Relaxed crystal structures

LaMoO3 (Pnma), relaxed in HSE06:
{"group": "Pnma", "cell": {"a": 5.835, "b": 8.028, "c": 5.605}, "sites": [["La", "4c", 0.0553, 0.25, 0.9867], ["Mo", "4b", 0, 0, 0.5], ["O", "4c", 0.4651, 0.25, 0.0984], ["O", "8d", 0.2968, 0.0507, 0.699]]}

AlMoO3 (R-3), relaxed in r2SCAN+U:
{"group": "R-3", "cell": {"a": 4.948, "c": 14.363}, "sites": [["Mo", "6c", 0, 0, 0.3465], ["Al", "6c", 0, 0, 0.1522], ["O", "18f", 0.3171, 0.0218, 0.2412]]}

Al2Mo4O9 (P-3c1), relaxed in r2SCAN+U:
{"group": "P-3c1", "cell": {"a": 5.015, "c": 14.802}, "sites": [["Mo", "4c", 0, 0, 0.3508], ["Mo", "4d", "1/3", "2/3", 0.3279], ["Al", "4d", "1/3", "2/3", 0.0152], ["O", "6f", 0.3091, 0, 0.25], ["O", "12g", 0.3701, 0.3555, 0.072]]}

LiMoO2 (I41/amd), relaxed in r2SCAN+U:
{"group": "I4_1/amd", "origin": 1, "cell": {"a": 4.251, "c": 8.772}, "sites": [["Mo", "4a", 0, 0, 0], ["Li", "4b", 0, 0, 0.5], ["O", "8e", 0, 0, 0.2444]]}

Al4Mo6O15 (R-3c), relaxed in r2SCAN+U:
{"group": "R-3c", "cell": {"a": 4.984, "c": 73.206}, "sites": [["Mo", "12c", 0, 0, 0.6694], ["Mo", "12c", 0, 0, 0.7296], ["Mo", "12c", 0, 0, 0.0674], ["Al", "12c", 0, 0, 0.0295], ["Al", "12c", 0, 0, 0.3688], ["O", "18e", 0.6896, 0, 0.25], ["O", "36f", 0.6503, 0.6897, 0.0179], ["O", "36f", 0.6814, 0.9791, 0.0471]]}

Al4Mo6O15 (P1), relaxed in r2SCAN+U:
{"group": "P1", "cell": {"a": 5.817, "b": 5.858, "c": 9.516, "alpha": 89.28, "beta": 89.58, "gamma": 60.5}, "sites": [["Al", "1a", 0, 0, 0], ["Al", "1a", 0.0093, 0.0032, 0.4007], ["Al", "1a", 0.6503, 0.6784, 0.9026], ["Al", "1a", 0.664, 0.6674, 0.4935], ["Mo", "1a", 0.0032, 0.4968, 0.1816], ["Mo", "1a", 0.1652, 0.6508, 0.6919], ["Mo", "1a", 0.1729, 0.1805, 0.6841], ["Mo", "1a", 0.4797, 0.4749, 0.1934], ["Mo", "1a", 0.4942, 0.0121, 0.1805], ["Mo", "1a", 0.6861, 0.1551, 0.6828], ["O", "1a", 0.021, 0.9907, 0.8162], ["O", "1a", 0.1565, 0.1554, 0.296], ["O", "1a", 0.1607, 0.69, 0.2975], ["O", "1a", 0.3139, 0.8417, 0.5455], ["O", "1a", 0.3519, 0.3391, 0.5629], ["O", "1a", 0.3527, 0.8082, 0.0453], ["O", "1a", 0.4982, 0.5145, 0.7929], ["O", "1a", 0.511, 0.9835, 0.8031], ["O", "1a", 0.6609, 0.672, 0.3098], ["O", "1a", 0.6921, 0.158, 0.2999], ["O", "1a", 0.8081, 0.3488, 0.0412], ["O", "1a", 0.8252, 0.8265, 0.0363], ["O", "1a", 0.8476, 0.3218, 0.5357], ["O", "1a", 0.853, 0.8302, 0.5386], ["O", "1a", 0.9674, 0.5239, 0.8021]]}

ScAl2Mo3O9 (P-3), relaxed in r2SCAN+U:
{"group": "P-3", "cell": {"a": 5.068, "c": 14.504}, "sites": [["Sc", "2d", "1/3", "2/3", 0.0213], ["Mo", "2c", 0, 0, 0.164], ["Mo", "2d", "1/3", "2/3", 0.8128], ["Mo", "2d", "1/3", "2/3", 0.5147], ["Al", "2d", "1/3", "2/3", 0.3226], ["Al", "2c", 0, 0, 0.3545], ["O", "6g", 0.3629, 0.3327, 0.0856], ["O", "6g", 0.2956, 0.9769, 0.2651], ["O", "6g", 0.0415, 0.6912, 0.4115]]}

ScAl3Mo4O12 (R-3), relaxed in r2SCAN+U:
{"group": "R-3", "cell": {"a": 10.099, "c": 14.375}, "sites": [["Sc", "6c", 0, 0, 0.1454], ["Al", "18f", 0.4994, -0.0064, 0.1511], ["Mo", "6c", 0, 0, 0.346], ["Mo", "18f", 0.4953, -0.01, 0.3468], ["O", "18f", 0.8305, 0.9773, 0.2452], ["O", "18f", 0.8582, 0.5051, 0.2458], ["O", "18f", 0.3447, 0.9884, 0.2408], ["O", "18f", 0.3402, 0.4937, 0.2409]]}

Al2Mo4O9 (P-3), relaxed in r2SCAN+U:
{"group": "P-3", "cell": {"a": 5.012, "c": 14.797}, "sites": [["Mo", "2d", "1/3", "2/3", 0.0091], ["Mo", "2c", 0, 0, 0.1681], ["Mo", "2d", "1/3", "2/3", 0.8096], ["Mo", "2d", "1/3", "2/3", 0.5137], ["Al", "2d", "1/3", "2/3", 0.3251], ["Al", "2c", 0, 0, 0.3553], ["O", "6g", 0.3546, 0.3351, 0.09], ["O", "6g", 0.2978, 0.9794, 0.2682], ["O", "6g", 0.0404, 0.6904, 0.4121]]}
